Relaxed structures from a DFT study of the Σ37 (743)[-111] symmetric tilt grain boundary in bcc Nb

They can include metastable forms and reference structures, such as a clean host or a free molecule. Learned potentials proposed many of the starting structures, and made any amorphous part.

One form of the boundary (Nb70), relaxed in r2SCAN:
70
Lattice="2.8609 0 0 -0.9536 16.4066 0 0 0 27.0045" pbc="T T T"
Nb 0.25 7.84 0.342
Nb 0.181 12.489 0.334
Nb 0.271 3.181 0.426
Nb -0.735 15.014 1.34
Nb 2.197 5.606 1.676
Nb 2.105 10.279 1.707
Nb 2.147 1.043 2.124
Nb 1.199 8.065 3.037
Nb 1.104 12.748 2.956
Nb 1.28 3.395 3.181
Nb 0.201 15.203 3.95
Nb 0.3 5.857 4.38
Nb 0.183 10.546 4.386
Nb 0.255 1.192 4.88
Nb 2.047 12.999 5.614
Nb 2.134 8.332 5.73
Nb 2.212 3.653 5.843
Nb 1.165 15.372 6.695
Nb 1.233 6.127 7.038
Nb 1.133 10.81 7.055
Nb 1.162 1.39 7.468
Nb 0.352 8.573 8.427
Nb 0.272 13.258 8.359
Nb 0.416 3.945 8.468
Nb -0.84 15.617 9.655
Nb 1.794 6.317 9.801
Nb 1.766 10.977 9.789
Nb 1.898 1.697 9.951
Nb -0.205 4.062 11.194
Nb -0.242 8.641 11.174
Nb -0.238 13.302 11.197
Nb 0.672 1.652 12.394
Nb 0.728 6.31 12.521
Nb 0.674 10.963 12.485
Nb 0.772 15.566 12.682
Nb 1.726 3.918 13.836
Nb 1.657 8.567 13.844
Nb 1.637 13.225 13.928
Nb 2.643 1.393 14.842
Nb -0.197 6.128 15.21
Nb -0.289 10.8 15.179
Nb -0.24 15.363 15.626
Nb 0.803 3.658 16.458
Nb 0.708 8.341 16.539
Nb 0.627 13.012 16.683
Nb 1.706 1.204 17.452
Nb 1.724 5.86 17.889
Nb 1.607 10.55 17.882
Nb 1.652 15.215 18.382
Nb -0.139 3.408 19.116
Nb -0.226 8.075 19.232
Nb -0.305 12.753 19.345
Nb 0.742 1.035 20.197
Nb 0.674 10.28 20.54
Nb 0.775 5.597 20.558
Nb 0.745 15.016 20.971
Nb 1.635 3.148 21.862
Nb 1.556 7.834 21.929
Nb 1.491 12.462 21.97
Nb 2.747 0.79 23.157
Nb 0.142 5.43 23.292
Nb 0.114 10.09 23.303
Nb 0.009 14.71 23.453
Nb 2.146 3.104 24.699
Nb 2.149 7.766 24.676
Nb 2.112 12.345 24.696
Nb 1.236 14.755 25.896
Nb 1.234 5.443 25.987
Nb 1.179 10.096 26.024
Nb 1.135 0.84 26.185

One form of the boundary (Nb72), relaxed in r2SCAN:
72
Lattice="2.8609 0 0 -0.9536 16.4066 0 0 0 27.8056" pbc="T T T"
Nb 1.259 9.124 0.388
Nb 1.174 4.308 0.831
Nb 0.233 16.143 0.885
Nb 0.282 11.633 1.154
Nb 0.232 6.779 1.991
Nb 0.218 2.121 2.257
Nb -0.667 13.989 2.346
Nb 2.207 9.358 2.899
Nb 2.114 4.508 3.513
Nb 1.211 16.381 3.69
Nb 1.261 11.849 3.891
Nb 1.168 6.993 4.536
Nb 1.166 2.37 5.047
Nb 0.288 14.243 5.135
Nb 0.263 9.563 5.436
Nb 0.221 4.74 6.246
Nb 0.267 0.239 6.464
Nb -0.676 12.06 6.535
Nb 2.076 7.216 7.049
Nb 2.253 2.667 7.852
Nb 1.394 14.481 7.896
Nb 1.321 9.853 7.995
Nb 1.074 5.046 9.164
Nb 0.889 0.43 9.293
Nb -0.11 12.25 9.297
Nb -0.031 7.58 9.47
Nb 1.715 2.741 10.701
Nb 0.711 9.989 10.695
Nb 0.744 14.547 10.688
Nb 1.559 7.538 11.877
Nb 2.639 0.426 12.024
Nb 1.666 12.249 12.034
Nb -0.2 5.016 12.151
Nb -0.236 9.846 13.314
Nb 0.715 2.662 13.44
Nb -0.214 14.486 13.403
Nb 0.648 7.282 14.29
Nb 0.733 12.099 14.734
Nb 1.674 0.264 14.788
Nb 1.625 4.774 15.056
Nb 1.675 9.628 15.894
Nb 2.574 2.418 16.249
Nb 1.689 14.286 16.16
Nb -0.299 7.048 16.802
Nb -0.207 11.899 17.416
Nb 0.696 0.026 17.593
Nb 0.647 4.558 17.794
Nb 0.739 9.414 18.439
Nb 1.619 2.164 19.038
Nb 0.741 14.037 18.95
Nb 1.644 6.843 19.339
Nb 1.686 11.667 20.148
Nb 2.583 4.347 20.438
Nb 1.64 16.167 20.367
Nb -0.169 9.191 20.952
Nb 0.514 1.926 21.799
Nb -0.346 13.74 21.755
Nb 0.586 6.554 21.898
Nb 0.833 11.361 23.067
Nb 2.018 4.157 23.2
Nb 1.019 15.977 23.196
Nb 1.938 8.827 23.373
Nb 1.163 1.86 24.591
Nb 1.196 6.418 24.598
Nb 0.192 13.666 24.603
Nb 0.348 8.869 25.78
Nb 0.242 4.157 25.937
Nb -0.731 15.98 25.927
Nb 2.107 11.391 26.053
Nb 2.144 6.561 27.217
Nb 2.122 1.921 27.306
Nb 1.193 13.745 27.343

One form of the boundary (Nb66), relaxed in r2SCAN:
66
Lattice="2.8609 0 0 -0.9536 16.4066 0 0 0 25.4902" pbc="T T T"
Nb 0.691 8.362 0.196
Nb 0.713 3.52 0.901
Nb -0.233 15.486 1.176
Nb -0.262 10.908 1.316
Nb -0.314 6.003 1.771
Nb 2.637 1.437 2.524
Nb 1.658 13.316 2.61
Nb 1.631 8.614 2.725
Nb 1.705 3.764 3.835
Nb 0.668 11.057 3.984
Nb 0.725 15.643 3.968
Nb 0.579 6.296 4.151
Nb 0.778 1.526 5.305
Nb -0.29 8.768 5.314
Nb -0.245 13.366 5.319
Nb 1.82 6.332 6.531
Nb 1.734 11.057 6.704
Nb 1.856 15.651 6.73
Nb 0.119 3.793 6.869
Nb 0.29 8.617 7.977
Nb 0.383 13.309 8.111
Nb 1.331 1.443 8.206
Nb 1.1 5.944 8.937
Nb 1.177 10.874 9.417
Nb 1.222 15.458 9.587
Nb 2.148 3.484 9.82
Nb 2.117 8.304 10.48
Nb -0.711 13.091 10.865
Nb 0.231 1.147 11.072
Nb 0.213 5.701 11.456
Nb 0.262 10.646 11.988
Nb 0.259 15.203 12.398
Nb 1.198 3.254 12.603
Nb 1.216 8.044 12.941
Nb 1.195 12.887 13.646
Nb 2.14 0.921 13.921
Nb 2.169 5.499 14.061
Nb 2.222 10.404 14.516
Nb -0.73 14.97 15.269
Nb 0.249 3.091 15.355
Nb 0.276 7.792 15.47
Nb 0.203 12.642 16.581
Nb 1.182 0.764 16.714
Nb 1.24 5.35 16.729
Nb 1.328 10.11 16.896
Nb 1.129 14.881 18.05
Nb 2.152 3.041 18.064
Nb 2.198 7.638 18.06
Nb 0.087 10.075 19.276
Nb 0.174 5.35 19.45
Nb 0.051 0.756 19.475
Nb 1.789 12.613 19.614
Nb 1.617 7.789 20.722
Nb 1.524 3.098 20.856
Nb 0.576 14.964 20.951
Nb 0.807 10.462 21.682
Nb 0.73 5.533 22.162
Nb 0.685 0.949 22.333
Nb -0.241 12.923 22.565
Nb -0.21 8.103 23.225
Nb 2.618 3.315 23.61
Nb 1.676 15.259 23.817
Nb 1.694 10.706 24.201
Nb 1.645 5.761 24.734
Nb 1.648 1.204 25.143
Nb 0.709 13.153 25.348

One form of the boundary (Nb70), relaxed in r2SCAN:
70
Lattice="2.8609 0 0 -0.9536 16.4066 0 0 0 27.0276" pbc="T T T"
Nb 1.15 12.736 0.182
Nb 1.234 8.074 0.266
Nb 1.325 3.396 0.415
Nb 0.241 15.211 1.16
Nb 0.328 5.855 1.608
Nb 0.218 10.547 1.622
Nb 0.294 1.193 2.097
Nb 2.097 12.992 2.842
Nb 2.168 8.34 2.963
Nb 2.247 3.649 3.068
Nb 1.21 15.363 3.914
Nb 1.263 6.133 4.261
Nb 1.186 10.814 4.327
Nb 1.217 1.388 4.701
Nb 0.255 13.241 5.586
Nb 0.444 3.944 5.69
Nb 0.382 8.583 5.666
Nb -0.634 15.58 6.827
Nb 1.808 6.322 7.022
Nb 2.041 10.982 7.049
Nb 1.96 1.686 7.176
Nb 1.258 13.333 8.318
Nb -0.208 4.057 8.412
Nb -0.229 8.607 8.437
Nb 0.626 1.649 9.62
Nb 0.567 10.964 9.746
Nb 0.719 6.297 9.758
Nb 0.61 15.596 9.877
Nb 1.696 3.914 11.065
Nb 1.656 8.543 11.103
Nb 1.684 13.253 11.193
Nb 2.589 1.412 12.086
Nb -0.227 6.127 12.449
Nb -0.321 10.799 12.431
Nb -0.284 15.374 12.86
Nb 0.758 3.67 13.695
Nb 0.673 8.333 13.779
Nb 0.583 13.011 13.929
Nb 1.666 1.195 14.674
Nb 1.689 5.859 15.136
Nb 1.579 10.552 15.122
Nb 1.614 15.214 15.611
Nb -0.19 3.414 16.356
Nb -0.261 8.067 16.476
Nb -0.339 12.758 16.582
Nb 0.698 1.044 17.428
Nb 0.722 5.593 17.841
Nb 0.644 10.273 17.774
Nb 0.69 15.019 18.214
Nb 1.652 3.165 19.1
Nb 1.525 7.824 19.18
Nb 1.463 12.463 19.203
Nb 2.541 0.826 20.34
Nb 0.099 10.084 20.536
Nb -0.134 5.424 20.563
Nb -0.053 14.72 20.69
Nb 0.649 3.074 21.832
Nb 2.115 12.349 21.926
Nb 2.136 7.8 21.951
Nb 1.281 14.757 23.134
Nb 1.34 5.443 23.259
Nb 1.188 10.109 23.272
Nb 1.297 0.81 23.391
Nb 0.251 7.864 24.617
Nb 0.212 12.493 24.579
Nb 0.224 3.154 24.707
Nb -0.681 14.995 25.6
Nb 2.228 5.607 25.945
Nb 2.134 10.28 25.962
Nb 2.191 1.032 26.374

One form of the boundary (Nb66), relaxed in r2SCAN:
66
Lattice="2.8609 0 0 -0.9536 16.4066 0 0 0 25.5097" pbc="T T T"
Nb 2.097 8.344 0.204
Nb 2.138 3.506 0.885
Nb 1.198 15.478 1.138
Nb 1.152 10.891 1.307
Nb 1.096 5.99 1.774
Nb 1.313 1.44 2.481
Nb 0.241 13.284 2.577
Nb 0.182 8.595 2.729
Nb 0.118 3.784 3.844
Nb -0.789 15.643 3.944
Nb 2.098 11.036 3.973
Nb 1.971 6.291 4.172
Nb 1.14 8.764 5.326
Nb 1.183 13.336 5.275
Nb 0.838 1.561 5.408
Nb 0.422 6.337 6.551
Nb 0.308 11.065 6.704
Nb 0.697 15.67 6.709
Nb 1.719 3.779 6.892
Nb 1.738 8.635 7.997
Nb 1.816 13.326 8.092
Nb 2.683 1.436 8.196
Nb -0.309 5.963 8.948
Nb -0.243 10.897 9.428
Nb -0.191 15.466 9.536
Nb 0.718 3.487 9.807
Nb 0.705 8.32 10.499
Nb 0.717 13.111 10.856
Nb 1.664 1.151 11.058
Nb 1.658 5.715 11.466
Nb 1.707 10.669 12.009
Nb 1.698 15.216 12.373
Nb 2.627 3.269 12.606
Nb -0.19 8.062 12.959
Nb -0.23 12.9 13.64
Nb 0.709 0.929 13.893
Nb 0.755 5.516 14.062
Nb 0.812 10.416 14.529
Nb 0.594 14.967 15.236
Nb 1.666 3.123 15.332
Nb 1.726 7.811 15.484
Nb 1.789 12.623 16.598
Nb 2.696 0.764 16.699
Nb -0.191 5.371 16.728
Nb -0.064 10.115 16.927
Nb 0.724 3.071 18.03
Nb 0.767 7.642 18.081
Nb 1.069 14.846 18.163
Nb 1.485 10.07 19.306
Nb 1.211 0.736 19.464
Nb 1.599 5.342 19.459
Nb 0.188 12.627 19.647
Nb 0.092 3.081 20.847
Nb 0.169 7.772 20.751
Nb -0.775 14.971 20.951
Nb 2.217 10.443 21.703
Nb 2.15 5.509 22.183
Nb 2.099 0.941 22.291
Nb 1.189 12.92 22.561
Nb 1.202 8.087 23.254
Nb 1.19 3.295 23.61
Nb 0.243 15.255 23.812
Nb 0.249 10.691 24.221
Nb 0.201 5.738 24.764
Nb 0.21 1.19 25.127
Nb -0.72 13.138 25.361

The cleaved cell (Nb72, net moment 1 μB), relaxed in r2SCAN:
72
Lattice="2.8609 0 0 -0.9536 16.4066 0 0 0 40.8056" pbc="T T F"
Nb 1.781 14.74 6.671
Nb -0.288 7.629 7.404
Nb -0.197 12.407 7.597
Nb 0.729 0.515 7.921
Nb 0.609 5.296 8.288
Nb 0.696 9.933 8.684
Nb 0.789 14.557 9.172
Nb 1.545 2.814 9.332
Nb 1.638 7.501 9.876
Nb 1.695 12.123 10.256
Nb 2.628 0.411 10.574
Nb 2.552 5.026 10.897
Nb -0.255 9.758 11.407
Nb -0.169 14.39 11.82
Nb 0.655 2.62 12.037
Nb 0.681 7.321 12.494
Nb 0.761 12.012 12.968
Nb 1.705 0.207 13.281
Nb 1.625 4.848 13.545
Nb 1.676 9.623 14.072
Nb 1.736 14.216 14.533
Nb 2.625 2.405 14.737
Nb -0.289 7.134 15.119
Nb -0.189 11.868 15.692
Nb 0.759 0 16.04
Nb 0.691 4.625 16.2
Nb 0.743 9.453 16.724
Nb 0.794 14.014 17.301
Nb 1.698 2.175 17.466
Nb 1.67 6.908 17.666
Nb 1.705 11.667 18.463
Nb -0.223 4.378 18.819
Nb 1.716 16.155 18.762
Nb -0.159 9.221 19.268
Nb -0.303 13.729 20.1
Nb 0.594 1.93 20.201
Nb 0.626 6.585 20.231
Nb 0.857 11.36 21.41
Nb 1.061 15.963 21.55
Nb 2.079 4.181 21.562
Nb 1.972 8.838 21.69
Nb 1.232 6.44 22.938
Nb 1.232 1.863 22.968
Nb 0.223 13.655 22.962
Nb 0.351 8.89 24.105
Nb 0.298 4.186 24.292
Nb -0.685 15.963 24.282
Nb 2.118 11.401 24.427
Nb 2.179 1.917 25.632
Nb 2.168 6.61 25.559
Nb 1.195 13.733 25.712
Nb 1.225 9.192 26.514
Nb 1.23 4.364 26.961
Nb 0.273 16.101 27.038
Nb 0.242 11.646 27.383
Nb 0.24 6.874 28.128
Nb 0.272 2.097 28.343
Nb -0.708 13.936 28.542
Nb 2.173 9.402 29.069
Nb 2.122 4.58 29.567
Nb 1.192 16.281 29.79
Nb 1.201 11.803 30.172
Nb 1.171 7.029 30.697
Nb 1.195 2.313 30.96
Nb 0.199 14.138 31.385
Nb 0.273 9.539 31.659
Nb 0.186 4.757 32.216
Nb 0.191 0.1 32.512
Nb 2.146 11.927 32.867
Nb 2.125 7.367 33.241
Nb 2.105 2.393 33.437
Nb 1.258 9.77 34.135

The cleaved cell (Nb72, net moment 1.2 μB), relaxed in r2SCAN:
72
Lattice="2.8609 0 0 -0.9536 16.4066 0 0 0 40.8056" pbc="T T F"
Nb -0.165 7.76 6.497
Nb 0.718 5.382 7.456
Nb 0.696 9.898 7.729
Nb 0.638 14.567 8.276
Nb 1.521 2.955 8.457
Nb 1.67 7.539 9
Nb 1.62 12.144 9.206
Nb 2.583 0.41 9.529
Nb 2.565 5.068 10.052
Nb -0.29 9.805 10.43
Nb -0.255 14.397 10.758
Nb 0.627 2.592 11.047
Nb 0.668 7.348 11.621
Nb 0.69 12.003 11.962
Nb 1.637 0.21 12.274
Nb 1.602 4.854 12.657
Nb 1.632 9.652 13.119
Nb 1.702 14.225 13.461
Nb 2.597 2.396 13.767
Nb -0.307 7.165 14.201
Nb -0.23 11.891 14.692
Nb -0.225 16.403 15.026
Nb 0.682 4.627 15.262
Nb 0.714 9.483 15.777
Nb 0.755 14.029 16.291
Nb 1.676 2.174 16.485
Nb 1.662 6.936 16.735
Nb 1.681 11.689 17.473
Nb 1.687 16.168 17.751
Nb -0.237 4.397 17.858
Nb -0.182 9.25 18.328
Nb -0.34 13.753 19.107
Nb 0.593 1.951 19.206
Nb 0.617 6.621 19.29
Nb 0.843 11.382 20.41
Nb 2.061 4.206 20.587
Nb 1.073 15.989 20.56
Nb 1.971 8.869 20.774
Nb 0.227 13.679 21.946
Nb 1.219 1.889 21.972
Nb 1.217 6.452 21.996
Nb 0.331 8.871 23.196
Nb 0.266 4.199 23.329
Nb -0.674 15.983 23.278
Nb 2.112 11.385 23.388
Nb 2.141 6.575 24.636
Nb 2.174 1.948 24.657
Nb 1.228 13.72 24.669
Nb 1.249 9.105 25.614
Nb 1.197 4.357 26.048
Nb 0.29 16.112 26
Nb 0.267 11.585 26.319
Nb 0.2 6.816 27.264
Nb 0.265 2.118 27.384
Nb -0.626 13.91 27.445
Nb 2.155 9.345 28.156
Nb 2.079 4.572 28.722
Nb 1.271 16.318 28.723
Nb 1.255 11.765 29.088
Nb 1.109 7.038 29.88
Nb 1.2 2.366 30.069
Nb 0.331 14.124 30.195
Nb 0.231 9.515 30.765
Nb 0.33 0.093 31.426
Nb 0.122 4.756 31.389
Nb -0.624 11.967 31.782
Nb 1.975 7.372 32.408
Nb 2.145 2.486 32.741
Nb 1.349 14.337 32.984
Nb 1.212 9.788 33.379
Nb 1.289 0.38 33.947
Nb 0.36 12.09 34.308
